Relaxed point defects in Ga3AlAs4 (P-43m)

Each is one defect in a periodic cell, named by the atoms that it adds and removes. Nearby atoms may have rearranged, and its site needn't be the most stable one. Unless it was free, the lattice is the bulk crystal's, which may come from another functional.

One Al vacancy (Al7As32Ga24, net moment 1.5 μB), relaxed in r2SCAN:
63
Lattice="11.3412 0 0 0 11.3412 0 11.3412 11.3412 11.3412" pbc="T T T"
Al 5.671 0 0
Ga 2.783 2.783 0.028
Al 0 5.671 0
Al 5.671 5.671 0
Ga 8.558 8.558 0.028
As 1.296 1.296 1.296
As 10.045 10.045 1.296
As 7.1 1.413 1.413
As 4.242 4.242 1.418
As 9.928 4.241 1.413
As 1.413 7.1 1.413
As 7.099 7.099 1.418
As 4.241 9.928 1.413
Ga 5.672 2.829 2.829
Ga 11.369 2.783 2.783
Ga 2.829 5.672 2.829
Ga 8.513 5.669 2.829
Ga 5.669 8.513 2.829
Ga 11.313 8.558 2.783
Ga 8.558 11.313 2.783
Ga 2.783 11.369 2.783
As 12.759 4.242 4.242
As 9.923 7.099 4.242
As 7.099 9.923 4.242
As 12.754 9.928 4.241
As 4.242 12.759 4.242
As 9.928 12.754 4.241
As 7.089 4.252 4.252
As 4.252 7.089 4.252
Al 5.671 5.671 5.671
Al 11.341 5.671 5.671
Ga 8.513 8.513 5.672
Ga 14.17 8.513 5.669
Al 5.671 11.341 5.671
Al 11.341 11.341 5.671
Ga 8.513 14.17 5.669
Ga 14.17 14.17 5.672
As 7.089 7.089 7.089
As 12.759 7.099 7.099
As 9.928 9.928 7.1
As 15.584 9.923 7.099
As 7.099 12.759 7.099
As 12.754 12.754 7.1
As 9.923 15.584 7.099
As 15.594 15.594 7.089
Ga 17.013 8.513 8.513
Ga 17.01 14.17 8.513
Ga 8.513 17.013 8.513
Ga 14.17 17.01 8.513
Ga 11.369 8.558 8.558
Ga 14.124 11.313 8.558
Ga 8.558 11.369 8.558
Ga 11.313 14.124 8.558
As 18.442 9.928 9.928
As 15.582 12.754 9.928
As 12.754 15.582 9.928
As 18.44 15.584 9.923
As 9.928 18.442 9.928
As 15.584 18.44 9.923
As 12.637 10.045 10.045
As 10.045 12.637 10.045
Ga 19.9 14.124 11.313
Ga 14.124 19.9 11.313
